Relaxed structures from a DFT study of B on Si's site at the antiphase boundary on (110) in SiC (F-43m)

They can include metastable forms and reference structures, such as a clean host or a free molecule. Learned potentials proposed many of the starting structures, and made any amorphous part.

A guest at one site (BC176Si175, charge -1), relaxed in r2SCAN:
352
Lattice="6.1609 -8.7129 0 6.1609 8.7129 0 0 0 34.0665" pbc="T T T"
Si 4.621 -6.331 0.686
Si 7.701 -6.333 0.701
C 6.161 -5.241 0.688
Si 1.54 -1.973 0.686
Si 4.62 -1.974 0.688
Si 7.701 -1.976 0.685
Si 10.782 -1.974 0.688
C 3.08 -0.884 0.688
C 6.161 -0.885 0.685
C 9.241 -0.886 0.685
Si 4.62 2.381 0.686
Si 7.701 2.382 0.684
C 3.081 3.472 0.688
C 6.161 3.472 0.685
C 9.241 3.472 0.685
C 6.161 7.829 0.688
Si 6.163 -8.507 2.245
Si 6.162 -4.153 2.243
Si 9.241 -4.153 2.243
Si 3.081 -4.149 2.237
C 4.62 -3.061 2.217
C 7.701 -3.063 2.212
Si 3.078 0.206 2.245
Si 6.16 0.205 2.236
Si 9.243 0.205 2.236
C 1.54 1.294 2.236
C 4.621 1.293 2.213
C 7.701 1.293 2.212
C 10.781 1.293 2.213
Si 6.161 4.564 2.237
C 4.621 5.652 2.217
C 7.701 5.652 2.214
Si 7.701 2.384 3.749
Si 4.625 -6.33 3.753
Si 7.701 -6.337 3.805
C 6.162 -5.245 3.782
Si 1.54 -1.968 3.756
Si 4.62 -1.975 3.763
Si 7.701 -1.979 3.754
Si 10.782 -1.975 3.763
C 3.077 -0.88 3.795
C 6.162 -0.888 3.782
C 9.241 -0.888 3.782
Si 4.616 2.383 3.753
C 3.079 3.468 3.782
C 6.16 3.469 3.78
C 9.242 3.469 3.78
C 6.164 7.833 3.795
Si 3.087 -4.147 5.338
C 4.634 -3.081 5.266
C 7.701 -3.07 5.256
Si 6.156 0.213 5.335
Si 9.246 0.213 5.335
C 4.621 1.289 5.256
C 7.701 1.29 5.256
C 10.781 1.289 5.256
Si 6.155 4.565 5.338
C 4.607 5.632 5.266
C 7.701 5.644 5.259
Si 6.188 -8.468 5.354
Si 6.186 -4.187 5.364
Si 9.216 -4.187 5.364
Si 3.054 0.245 5.354
C 1.54 1.36 5.368
Si 4.668 -6.338 6.778
B 7.701 -6.34 6.782
Si 1.54 -1.974 6.778
Si 4.62 -1.982 6.778
Si 7.701 -1.99 6.778
Si 10.783 -1.982 6.778
Si 4.573 2.375 6.778
Si 7.701 2.376 6.778
C 6.27 -5.335 6.908
C 3.083 -0.886 6.906
C 6.163 -0.891 6.909
C 9.24 -0.891 6.909
C 2.971 3.378 6.908
C 6.145 3.461 6.909
C 9.257 3.462 6.909
C 6.158 7.827 6.906
C 6.172 -4.585 8.373
C 3.062 -0.171 8.375
C 6.161 -0.2 8.392
C 9.241 -0.201 8.392
Si 1.54 1.015 8.376
C 3.069 4.128 8.373
C 6.16 4.155 8.391
C 9.243 4.155 8.391
C 6.18 8.542 8.375
Si 4.634 -3.478 8.508
Si 7.701 -3.49 8.509
Si 4.616 0.894 8.513
Si 7.701 0.892 8.519
Si 10.786 0.894 8.513
Si 4.607 5.234 8.508
Si 7.701 5.25 8.516
Si 3.071 -1.281 9.943
Si 6.17 7.432 9.943
Si 6.169 -5.657 9.955
C 4.617 -2.379 10.032
C 7.701 -2.387 10.037
Si 6.161 -1.305 9.961
Si 9.241 -1.305 9.961
C 1.54 1.979 10.012
C 4.62 1.976 10.044
C 7.701 1.976 10.045
C 10.782 1.976 10.044
Si 3.073 3.056 9.955
Si 6.158 3.056 9.964
Si 9.244 3.056 9.964
C 4.624 6.334 10.032
C 7.701 6.337 10.039
C 6.159 -4.557 11.518
Si 4.62 -3.469 11.544
Si 7.701 -3.474 11.548
C 3.08 -0.201 11.515
C 6.161 -0.205 11.52
C 9.241 -0.205 11.52
Si 1.54 0.888 11.52
Si 4.62 0.884 11.547
Si 10.782 0.884 11.547
C 3.083 4.155 11.518
C 6.162 4.156 11.52
C 9.24 4.156 11.52
Si 4.622 5.244 11.544
Si 7.701 5.245 11.547
C 6.161 8.511 11.515
Si 7.701 0.882 11.551
Si 6.161 -5.651 13.062
C 4.62 -2.382 13.087
C 7.701 -2.384 13.089
Si 3.08 -1.292 13.061
Si 6.161 -1.296 13.066
Si 9.241 -1.296 13.066
C 1.54 1.973 13.076
C 4.621 1.973 13.089
C 7.701 1.973 13.09
C 10.781 1.973 13.089
Si 3.08 3.062 13.061
Si 6.161 3.062 13.066
Si 9.241 3.062 13.066
C 4.622 6.331 13.087
C 7.701 6.332 13.088
Si 6.162 7.421 13.061
C 6.161 -4.561 14.616
Si 4.621 -3.47 14.616
Si 7.701 -3.471 14.618
C 3.08 -0.203 14.615
C 6.161 -0.204 14.618
C 9.241 -0.204 14.618
Si 1.54 0.888 14.61
Si 4.621 0.886 14.618
Si 7.701 0.886 14.619
Si 10.782 0.886 14.618
C 3.081 4.152 14.616
C 6.161 4.153 14.617
C 9.241 4.153 14.617
Si 4.621 5.243 14.616
Si 7.701 5.244 14.617
C 6.161 8.51 14.615
Si 6.161 -5.65 16.155
C 4.62 -2.383 16.161
C 7.701 -2.383 16.162
Si 3.08 -1.293 16.155
Si 6.161 -1.294 16.157
Si 9.241 -1.294 16.157
C 1.54 1.973 16.158
C 4.621 1.974 16.162
C 7.701 1.974 16.163
C 10.781 1.974 16.162
Si 3.08 3.063 16.155
Si 6.161 3.063 16.157
Si 9.241 3.063 16.157
C 4.621 6.33 16.161
C 7.701 6.331 16.162
Si 6.161 7.42 16.155
C 6.161 -4.561 17.707
Si 4.621 -3.471 17.696
Si 7.701 -3.471 17.696
C 3.08 -0.204 17.706
C 6.161 -0.204 17.707
C 9.241 -0.204 17.707
Si 1.54 0.886 17.694
Si 4.621 0.886 17.696
Si 7.701 0.886 17.697
Si 10.782 0.886 17.696
C 3.081 4.152 17.707
C 6.161 4.152 17.707
C 9.241 4.152 17.707
Si 4.621 5.242 17.696
Si 7.701 5.243 17.696
C 6.161 8.509 17.706
Si 6.161 -5.652 19.248
C 4.621 -2.384 19.235
C 7.701 -2.384 19.236
Si 3.08 -1.295 19.248
Si 6.161 -1.295 19.249
Si 9.241 -1.295 19.249
C 1.54 1.973 19.234
C 4.621 1.973 19.236
C 7.701 1.973 19.236
C 10.782 1.973 19.236
Si 3.08 3.061 19.248
Si 6.161 3.061 19.249
Si 9.241 3.061 19.249
C 4.621 6.329 19.235
C 7.701 6.329 19.236
Si 6.161 7.418 19.248
C 6.161 -4.56 20.806
Si 4.621 -3.472 20.768
Si 7.701 -3.472 20.768
C 3.08 -0.203 20.806
C 6.161 -0.203 20.806
C 9.241 -0.203 20.806
Si 1.54 0.884 20.767
Si 4.621 0.884 20.768
Si 7.701 0.884 20.768
Si 10.782 0.884 20.768
C 3.08 4.153 20.806
C 6.161 4.153 20.806
C 9.241 4.153 20.806
Si 4.621 5.241 20.768
Si 7.701 5.241 20.768
C 6.161 8.51 20.806
C 4.621 -2.382 22.285
C 7.701 -2.382 22.285
C 1.54 1.974 22.285
C 4.621 1.974 22.285
C 7.701 1.975 22.285
C 10.782 1.974 22.285
C 4.621 6.331 22.285
C 7.701 6.331 22.285
Si 6.161 -5.656 22.358
Si 3.08 -1.299 22.358
Si 6.161 -1.299 22.358
Si 9.241 -1.299 22.358
Si 3.08 3.057 22.358
Si 6.161 3.057 22.358
Si 9.241 3.057 22.358
Si 6.161 7.414 22.358
Si 4.621 -3.463 23.811
Si 7.701 -3.463 23.811
Si 1.54 0.894 23.811
Si 4.621 0.894 23.811
Si 7.701 0.894 23.811
Si 10.782 0.894 23.811
Si 4.621 5.25 23.811
Si 7.701 5.25 23.811
C 6.161 -4.557 23.941
C 3.08 -0.201 23.941
C 6.161 -0.201 23.941
C 9.241 -0.201 23.941
C 3.08 4.156 23.941
C 6.161 4.156 23.941
C 9.241 4.156 23.941
C 6.161 8.512 23.941
C 6.161 -5.245 25.429
C 3.08 -0.888 25.429
C 6.161 -0.888 25.429
C 9.241 -0.888 25.429
C 3.08 3.468 25.429
C 6.161 3.468 25.429
C 9.241 3.468 25.429
C 6.161 7.825 25.429
Si 4.621 -6.339 25.56
Si 7.701 -6.339 25.56
Si 1.54 -1.982 25.56
Si 4.621 -1.983 25.56
Si 7.701 -1.983 25.56
Si 10.782 -1.983 25.56
Si 4.621 2.374 25.56
Si 7.701 2.374 25.56
Si 6.161 -8.502 27.013
Si 3.08 -4.146 27.013
Si 6.161 -4.146 27.013
Si 9.241 -4.146 27.013
Si 3.08 0.211 27.013
Si 6.161 0.211 27.013
Si 9.241 0.21 27.013
Si 6.161 4.567 27.013
C 4.621 -3.063 27.085
C 7.701 -3.063 27.085
C 1.54 1.293 27.086
C 4.621 1.293 27.085
C 7.701 1.293 27.084
C 10.782 1.293 27.085
C 4.621 5.65 27.085
C 7.701 5.65 27.085
Si 4.621 -6.33 28.603
Si 7.701 -6.33 28.604
C 6.161 -5.242 28.564
Si 1.54 -1.973 28.603
Si 4.621 -1.973 28.603
Si 7.701 -1.973 28.603
Si 10.782 -1.973 28.603
C 3.08 -0.885 28.564
C 6.161 -0.886 28.564
C 9.241 -0.886 28.563
Si 4.621 2.383 28.603
Si 7.701 2.383 28.602
C 3.08 3.471 28.564
C 6.161 3.471 28.563
C 9.241 3.471 28.564
C 6.161 7.827 28.564
Si 6.161 -8.506 30.123
Si 6.161 -4.15 30.122
Si 9.241 -4.15 30.123
Si 3.08 -4.15 30.122
C 4.621 -3.061 30.134
C 7.701 -3.062 30.134
Si 3.08 0.206 30.123
Si 6.161 0.206 30.122
Si 9.241 0.206 30.121
C 1.54 1.295 30.136
C 4.621 1.295 30.134
C 7.701 1.295 30.133
C 10.781 1.295 30.134
Si 6.161 4.563 30.122
C 4.621 5.651 30.134
C 7.701 5.652 30.134
Si 4.621 -6.331 31.674
Si 7.701 -6.331 31.679
C 6.161 -5.241 31.663
Si 1.54 -1.974 31.675
Si 4.621 -1.975 31.675
Si 7.701 -1.975 31.674
Si 10.782 -1.975 31.675
C 3.08 -0.884 31.664
C 6.161 -0.885 31.662
C 9.241 -0.885 31.662
Si 4.621 2.382 31.674
Si 7.701 2.382 31.674
C 3.08 3.472 31.663
C 6.161 3.472 31.662
C 9.241 3.472 31.662
C 6.161 7.829 31.664
Si 6.161 -8.507 33.217
Si 3.08 -4.151 33.213
Si 6.161 -4.153 33.216
Si 9.241 -4.153 33.216
C 4.621 -3.062 33.208
C 7.701 -3.063 33.207
Si 3.08 0.205 33.216
Si 6.161 0.205 33.213
Si 9.242 0.205 33.213
C 1.54 1.295 33.215
C 4.621 1.294 33.207
C 7.701 1.294 33.206
C 10.781 1.294 33.207
Si 6.161 4.562 33.213
C 4.62 5.65 33.208
C 7.701 5.651 33.207

A guest at one site (BC176Si175, charge -1), relaxed in r2SCAN:
352
Lattice="6.1609 -8.7129 0 6.1609 8.7129 0 0 0 34.0665" pbc="T T T"
Si 4.621 -6.331 0.691
Si 7.7 -6.331 0.691
C 6.161 -5.24 0.685
Si 1.537 -1.973 0.693
Si 4.619 -1.974 0.685
Si 7.702 -1.974 0.685
Si 10.784 -1.973 0.693
C 3.08 -0.885 0.685
C 6.161 -0.885 0.684
C 9.242 -0.885 0.685
Si 4.62 2.384 0.685
Si 7.701 2.384 0.685
C 3.081 3.474 0.688
C 6.161 3.474 0.686
C 9.241 3.474 0.688
C 6.161 7.829 0.702
Si 6.161 -4.153 2.238
Si 3.08 -4.15 2.245
Si 9.242 -4.15 2.245
C 4.621 -3.062 2.212
C 7.701 -3.062 2.212
Si 3.075 0.208 2.236
Si 6.161 0.208 2.232
Si 9.247 0.208 2.236
C 1.539 1.294 2.212
C 4.62 1.294 2.21
C 7.702 1.294 2.21
C 10.783 1.294 2.212
Si 6.161 4.569 2.238
C 4.624 5.658 2.225
C 7.698 5.657 2.225
Si 6.161 -8.512 2.28
Si 4.615 -1.969 3.747
Si 7.706 -1.969 3.747
Si 4.615 2.382 3.749
Si 7.707 2.382 3.749
Si 4.641 -6.363 3.774
Si 7.681 -6.363 3.774
C 6.161 -5.244 3.779
Si 1.513 -1.94 3.767
Si 10.809 -1.94 3.767
C 3.079 -0.886 3.779
C 6.161 -0.886 3.778
C 9.243 -0.886 3.779
C 3.069 3.457 3.786
C 6.161 3.466 3.78
C 9.252 3.457 3.786
C 6.161 7.889 3.867
B 6.161 -8.493 5.326
Si 3.08 -4.148 5.328
Si 6.161 -4.149 5.33
Si 9.242 -4.148 5.328
C 4.621 -3.065 5.254
C 7.701 -3.065 5.254
Si 3.031 0.215 5.329
Si 6.161 0.213 5.328
Si 9.291 0.216 5.329
C 1.442 1.222 5.255
C 10.88 1.222 5.255
C 4.606 1.285 5.254
C 7.715 1.285 5.254
Si 6.161 4.572 5.328
C 4.618 5.646 5.255
C 7.704 5.646 5.255
Si 4.643 -6.368 6.744
Si 7.679 -6.368 6.744
Si 4.615 -1.978 6.772
Si 7.706 -1.978 6.772
Si 1.505 -1.944 6.752
Si 10.817 -1.944 6.752
Si 4.615 2.374 6.769
Si 7.707 2.374 6.769
C 6.161 7.897 6.788
C 6.161 -5.247 6.908
C 3.077 -0.893 6.907
C 6.161 -0.89 6.906
C 9.244 -0.893 6.907
C 3.07 3.456 6.897
C 6.161 3.463 6.904
C 9.251 3.456 6.897
C 6.161 8.519 8.35
C 6.161 -4.559 8.39
C 3.079 -0.201 8.39
C 6.161 -0.201 8.391
C 9.243 -0.201 8.39
C 3.083 4.157 8.378
C 6.161 4.153 8.39
C 9.239 4.157 8.378
Si 4.621 -3.466 8.511
Si 7.701 -3.466 8.511
Si 1.535 0.894 8.503
Si 4.618 0.893 8.515
Si 7.703 0.893 8.515
Si 10.787 0.894 8.503
Si 4.628 5.262 8.496
Si 7.694 5.262 8.496
Si 6.161 7.418 9.935
Si 6.161 -5.658 9.961
C 4.62 -2.382 10.043
C 7.702 -2.383 10.043
Si 3.078 -1.3 9.961
Si 6.161 -1.302 9.963
Si 9.243 -1.3 9.961
C 1.541 1.976 10.04
C 4.621 1.975 10.044
C 7.701 1.975 10.044
C 10.78 1.976 10.04
Si 3.081 3.059 9.957
Si 6.161 3.057 9.961
Si 9.241 3.059 9.957
C 4.621 6.332 10.038
C 7.7 6.332 10.038
C 6.161 -4.561 11.522
C 3.08 -0.204 11.521
C 6.161 -0.204 11.522
C 9.241 -0.204 11.521
Si 1.54 0.884 11.546
Si 10.782 0.884 11.546
C 3.081 4.153 11.519
C 6.161 4.153 11.521
C 9.24 4.153 11.519
Si 4.621 5.242 11.546
Si 7.7 5.242 11.546
C 6.161 8.509 11.509
Si 4.62 -3.474 11.551
Si 7.701 -3.474 11.551
Si 4.62 0.883 11.551
Si 7.702 0.883 11.551
Si 6.161 -5.653 13.068
C 4.62 -2.384 13.091
C 7.701 -2.384 13.091
Si 3.08 -1.296 13.068
Si 6.161 -1.296 13.069
Si 9.241 -1.296 13.068
C 1.54 1.972 13.089
C 4.621 1.972 13.091
C 7.701 1.972 13.091
C 10.781 1.972 13.089
Si 3.08 3.06 13.067
Si 6.161 3.061 13.067
Si 9.241 3.061 13.067
C 4.621 6.329 13.088
C 7.701 6.329 13.088
Si 6.161 7.418 13.06
C 6.161 -4.562 14.619
Si 4.62 -3.472 14.621
Si 7.701 -3.472 14.621
C 3.08 -0.205 14.619
C 6.161 -0.205 14.619
C 9.241 -0.205 14.619
Si 1.54 0.885 14.619
Si 4.62 0.885 14.621
Si 7.701 0.885 14.621
Si 10.781 0.885 14.619
C 3.08 4.151 14.618
C 6.161 4.151 14.619
C 9.241 4.151 14.618
Si 4.621 5.242 14.619
Si 7.701 5.242 14.619
C 6.161 8.507 14.615
Si 6.161 -5.652 16.16
C 4.62 -2.384 16.164
C 7.701 -2.384 16.164
Si 3.08 -1.295 16.159
Si 6.161 -1.295 16.16
Si 9.241 -1.295 16.159
C 1.54 1.972 16.163
C 4.62 1.972 16.164
C 7.701 1.972 16.164
C 10.781 1.972 16.163
Si 3.08 3.062 16.159
Si 6.161 3.062 16.159
Si 9.241 3.062 16.159
C 4.62 6.329 16.163
C 7.701 6.329 16.163
Si 6.161 7.418 16.157
C 6.161 -4.562 17.709
Si 4.62 -3.472 17.699
Si 7.701 -3.472 17.699
C 3.08 -0.206 17.709
C 6.161 -0.206 17.709
C 9.241 -0.206 17.709
Si 1.54 0.885 17.698
Si 4.62 0.885 17.699
Si 7.701 0.885 17.699
Si 10.781 0.885 17.698
C 3.08 4.151 17.709
C 6.161 4.151 17.709
C 9.241 4.151 17.709
Si 4.62 5.241 17.698
Si 7.701 5.241 17.698
C 6.161 8.507 17.708
C 4.62 -2.385 19.238
C 7.701 -2.385 19.238
C 1.54 1.972 19.237
C 4.62 1.972 19.237
C 7.701 1.972 19.237
C 10.781 1.972 19.237
C 4.62 6.328 19.237
C 7.701 6.328 19.237
Si 6.161 -5.653 19.252
Si 3.08 -1.296 19.252
Si 6.161 -1.296 19.252
Si 9.241 -1.296 19.252
Si 3.08 3.06 19.252
Si 6.161 3.06 19.252
Si 9.241 3.06 19.252
Si 6.161 7.417 19.251
C 6.161 -4.561 20.807
Si 4.62 -3.473 20.771
Si 7.701 -3.473 20.771
C 3.08 -0.204 20.807
C 6.161 -0.204 20.807
C 9.241 -0.204 20.807
Si 1.54 0.884 20.771
Si 4.62 0.884 20.771
Si 7.701 0.884 20.771
Si 10.781 0.883 20.771
C 3.08 4.152 20.807
C 6.161 4.152 20.807
C 9.241 4.152 20.807
Si 4.62 5.24 20.771
Si 7.701 5.24 20.77
C 6.161 8.509 20.807
C 4.62 -2.383 22.286
C 7.701 -2.383 22.286
C 1.54 1.974 22.286
C 4.62 1.974 22.286
C 7.701 1.974 22.286
C 10.781 1.974 22.286
C 4.62 6.33 22.286
C 7.701 6.33 22.286
Si 6.161 -5.657 22.361
Si 3.08 -1.3 22.361
Si 6.161 -1.3 22.361
Si 9.241 -1.3 22.361
Si 3.08 3.056 22.36
Si 6.161 3.057 22.36
Si 9.241 3.056 22.36
Si 6.161 7.413 22.36
Si 4.62 -3.463 23.813
Si 7.701 -3.463 23.813
Si 1.54 0.893 23.813
Si 4.62 0.894 23.813
Si 7.701 0.894 23.813
Si 10.781 0.893 23.813
Si 7.701 5.25 23.813
Si 4.62 5.25 23.813
C 6.161 -4.558 23.942
C 3.08 -0.201 23.942
C 6.161 -0.201 23.942
C 9.241 -0.201 23.942
C 3.08 4.155 23.942
C 6.161 4.156 23.942
C 9.241 4.155 23.942
C 6.161 8.512 23.942
C 6.161 -5.245 25.43
C 3.08 -0.889 25.43
C 6.161 -0.889 25.43
C 9.241 -0.889 25.43
C 3.08 3.468 25.43
C 6.161 3.468 25.43
C 9.241 3.468 25.43
C 6.161 7.824 25.43
Si 4.62 -6.339 25.562
Si 7.701 -6.339 25.562
Si 1.54 -1.982 25.562
Si 4.62 -1.983 25.562
Si 7.701 -1.983 25.562
Si 10.781 -1.982 25.562
Si 4.62 2.374 25.562
Si 7.701 2.374 25.562
Si 6.161 -8.502 27.016
Si 3.08 -4.146 27.015
Si 6.161 -4.146 27.015
Si 9.241 -4.146 27.015
Si 3.08 0.211 27.015
Si 6.161 0.211 27.014
Si 9.241 0.211 27.015
Si 6.161 4.567 27.015
C 4.62 -3.063 27.086
C 7.701 -3.063 27.086
C 1.54 1.293 27.086
C 4.62 1.293 27.086
C 7.701 1.293 27.086
C 10.781 1.293 27.086
C 4.62 5.65 27.086
C 7.701 5.65 27.086
Si 4.621 -6.329 28.605
Si 7.701 -6.329 28.605
C 6.161 -5.242 28.564
Si 1.54 -1.973 28.605
Si 4.62 -1.973 28.604
Si 7.701 -1.973 28.604
Si 10.781 -1.973 28.605
C 3.08 -0.885 28.564
C 6.161 -0.885 28.564
C 9.241 -0.885 28.564
Si 4.62 2.384 28.604
Si 7.701 2.384 28.604
C 3.08 3.471 28.565
C 6.161 3.471 28.565
C 9.241 3.471 28.565
C 6.161 7.828 28.566
Si 6.161 -8.506 30.127
Si 3.08 -4.149 30.124
Si 6.161 -4.15 30.123
Si 9.241 -4.149 30.124
C 4.621 -3.061 30.134
C 7.701 -3.061 30.134
Si 3.08 0.207 30.123
Si 6.161 0.207 30.123
Si 9.241 0.207 30.123
C 1.54 1.296 30.135
C 4.621 1.296 30.134
C 7.701 1.296 30.134
C 10.781 1.296 30.135
Si 6.161 4.564 30.124
C 4.621 5.652 30.136
C 7.701 5.652 30.136
Si 4.621 -6.331 31.677
Si 7.701 -6.331 31.677
C 6.161 -5.24 31.663
Si 1.54 -1.973 31.678
Si 4.62 -1.974 31.675
Si 7.701 -1.974 31.675
Si 10.782 -1.973 31.678
C 3.08 -0.883 31.663
C 6.161 -0.884 31.662
C 9.241 -0.883 31.663
Si 4.62 2.383 31.675
Si 7.701 2.383 31.675
C 3.08 3.473 31.664
C 6.161 3.473 31.663
C 9.241 3.473 31.664
C 6.161 7.83 31.668
Si 6.161 -8.508 33.227
Si 3.08 -4.15 33.216
Si 6.161 -4.151 33.215
Si 9.242 -4.15 33.216
C 4.621 -3.062 33.207
C 7.701 -3.062 33.207
Si 3.079 0.206 33.215
Si 6.161 0.206 33.213
Si 9.242 0.206 33.215
C 1.54 1.296 33.21
C 4.62 1.295 33.207
C 7.701 1.295 33.207
C 10.781 1.296 33.21
Si 6.161 4.564 33.215
C 4.621 5.652 33.21
C 7.701 5.652 33.21
